Relaxed crystal structures

Ce3CmO8 (Pm-3m), relaxed in r2SCAN:
{"group": "Pm-3m", "cell": {"a": 5.427}, "sites": [["Cm", "1a", 0, 0, 0], ["Ce", "3c", 0, 0.5, 0.5], ["O", "8g", 0.2495, 0.2495, 0.2495]]}

CeGeO4 (I41/a), relaxed in r2SCAN:
{"group": "I4_1/a", "origin": 2, "cell": {"a": 5.075, "c": 11.241}, "sites": [["Ge", "4a", 0, 0.25, 0.125], ["Ce", "4b", 0, 0.25, 0.625], ["O", "16f", 0.1587, -0.005, 0.2051]]}

Ce4AlSi3O16 (P-4m2), relaxed in r2SCAN:
{"group": "P-4m2", "cell": {"a": 6.985, "c": 6.323}, "sites": [["Al", "1a", 0, 0, 0], ["Si", "1c", 0.5, 0.5, 0.5], ["Si", "2g", 0, 0.5, 0.2416], ["Ce", "1d", 0, 0, 0.5], ["Ce", "1b", 0.5, 0.5, 0], ["Ce", "2g", 0, 0.5, 0.7424], ["O", "4j", 0.1868, 0, 0.1873], ["O", "4k", 0.6778, 0.5, 0.6671], ["O", "4k", 0.1796, 0.5, 0.0769], ["O", "4j", 0.3227, 0, 0.5908]]}

Ce2ThCmO8 (P4/mmm), relaxed in r2SCAN:
{"group": "P4/mmm", "cell": {"a": 5.47, "c": 5.474}, "sites": [["Cm", "1a", 0, 0, 0], ["Th", "1c", 0.5, 0.5, 0], ["Ce", "2e", 0, 0.5, 0.5], ["O", "8r", 0.2473, 0.2473, 0.2519]]}

CeCmO4 (P4/mmm), relaxed in r2SCAN:
{"group": "P4/mmm", "cell": {"a": 3.83, "c": 5.411}, "sites": [["Ce", "1a", 0, 0, 0], ["Cm", "1d", 0.5, 0.5, 0.5], ["O", "4i", 0, 0.5, 0.2512]]}

Ce7BiO16 (Fm-3m), relaxed in r2SCAN:
{"group": "Fm-3m", "cell": {"a": 10.883}, "sites": [["Bi", "4a", 0, 0, 0], ["Ce", "4b", 0.5, 0.5, 0.5], ["Ce", "24d", 0, 0.25, 0.25], ["O", "32f", 0.125, 0.125, 0.125], ["O", "32f", 0.3748, 0.3748, 0.3748]]}

Ce11BiO24 (P-3m1), relaxed in r2SCAN:
{"group": "P-3m1", "cell": {"a": 7.694, "c": 9.423}, "sites": [["Bi", "1a", 0, 0, 0], ["Ce", "3e", 0.5, 0, 0], ["Ce", "6i", 0.1667, 0.8333, 0.3334], ["Ce", "2d", "1/3", "2/3", 0.6669], ["O", "2c", 0, 0, 0.2501], ["O", "6i", 0.4997, 0.5003, 0.2498], ["O", "6i", 0.1665, 0.8335, 0.0836], ["O", "6i", 0.1665, 0.8335, 0.5837], ["O", "2d", "1/3", "2/3", 0.9175], ["O", "2d", "1/3", "2/3", 0.4175]]}

Ce20BiO42 (P-3), relaxed in r2SCAN:
{"group": "P-3", "cell": {"a": 10.176, "c": 9.421}, "sites": [["Bi", "1a", 0, 0, 0], ["Ce", "6g", 0.2858, 0.8571, 0.0001], ["Ce", "2d", "1/3", "2/3", 0.3335], ["Ce", "6g", 0.1906, 0.2383, 0.3334], ["Ce", "6g", 0.476, 0.0952, 0.3332], ["O", "2c", 0, 0, 0.25], ["O", "6g", 0.2854, 0.8568, 0.25], ["O", "6g", 0.7136, 0.1423, 0.2498], ["O", "2d", "1/3", "2/3", 0.0835], ["O", "6g", 0.1903, 0.2379, 0.0834], ["O", "6g", 0.4757, 0.0951, 0.0831], ["O", "2d", "1/3", "2/3", 0.5839], ["O", "6g", 0.1902, 0.238, 0.5836], ["O", "6g", 0.4766, 0.0954, 0.583]]}

Ce8BiTh3O24 (P-3m1), relaxed in r2SCAN:
{"group": "P-3m1", "cell": {"a": 7.761, "c": 9.493}, "sites": [["Bi", "1a", 0, 0, 0], ["Th", "3e", 0.5, 0, 0], ["Ce", "6i", 0.1662, 0.8338, 0.3359], ["Ce", "2d", "1/3", "2/3", 0.6623], ["O", "2c", 0, 0, 0.2535], ["O", "6i", 0.4995, 0.5005, 0.2548], ["O", "6i", 0.1646, 0.8354, 0.0876], ["O", "6i", 0.1663, 0.8337, 0.5825], ["O", "2d", "1/3", "2/3", 0.9144], ["O", "2d", "1/3", "2/3", 0.4194]]}

Ce8BiTh3O24 (P3m1), relaxed in r2SCAN:
{"group": "P3m1", "cell": {"a": 7.763, "c": 9.522}, "sites": [["Bi", "1a", 0, 0, 0.0062], ["Th", "3d", 0.4989, 0.5011, 0.0012], ["Ce", "3d", 0.1676, 0.8324, 0.3359], ["Ce", "3d", 0.8348, 0.1652, 0.6626], ["Ce", "1b", "1/3", "2/3", 0.6628], ["Ce", "1c", "2/3", "1/3", 0.3379], ["O", "1a", 0, 0, 0.2423], ["O", "1a", 0, 0, 0.725], ["O", "3d", 0.5047, 0.4953, 0.2579], ["O", "3d", 0.5059, 0.4941, 0.7493], ["O", "3d", 0.1731, 0.8269, 0.093], ["O", "3d", 0.8442, 0.1558, 0.9165], ["O", "3d", 0.1725, 0.8275, 0.5835], ["O", "3d", 0.8391, 0.1609, 0.4195], ["O", "1b", "1/3", "2/3", 0.9077], ["O", "1c", "2/3", "1/3", 0.0762], ["O", "1b", "1/3", "2/3", 0.4115], ["O", "1c", "2/3", "1/3", 0.5741]]}

Ce8BiTh3O24 (P2/m), relaxed in r2SCAN:
{"group": "P2/m", "cell": {"a": 13.437, "b": 7.755, "c": 9.499, "beta": 89.99}, "sites": [["Bi", "1a", 0, 0, 0], ["Bi", "1e", 0.5, 0.5, 0], ["Th", "1b", 0, 0.5, 0], ["Th", "1d", 0.5, 0, 0], ["Th", "4o", 0.2507, 0.2504, -0.0013], ["Ce", "2m", 0.1659, 0, 0.3348], ["Ce", "2n", 0.6662, 0.5, 0.3371], ["Ce", "4o", 0.9167, 0.2492, 0.3371], ["Ce", "4o", 0.4172, 0.2509, 0.3349], ["Ce", "2m", 0.3332, 0, 0.6607], ["Ce", "2n", 0.8334, 0.5, 0.6636], ["O", "2m", -0.0002, 0, 0.246], ["O", "2n", 0.5003, 0.5, 0.262], ["O", "2m", 0.5022, 0, 0.2573], ["O", "2n", 0.9963, 0.5, 0.2514], ["O", "4o", 0.7532, 0.2501, 0.2559], ["O", "4o", 0.2473, 0.2484, 0.2528], ["O", "2m", 0.1579, 0, 0.0831], ["O", "4o", 0.9214, 0.237, 0.0842], ["O", "2n", 0.6694, 0.5, 0.0915], ["O", "4o", 0.4149, 0.2457, 0.0903], ["O", "2m", 0.1638, 0, 0.5803], ["O", "2n", 0.6691, 0.5, 0.5845], ["O", "4o", 0.9185, 0.249, 0.584], ["O", "4o", 0.415, 0.2494, 0.5807], ["O", "2m", 0.3317, 0, 0.9124], ["O", "2n", 0.8349, 0.5, 0.9177], ["O", "2m", 0.3319, 0, 0.4166], ["O", "2n", 0.8347, 0.5, 0.4218]]}
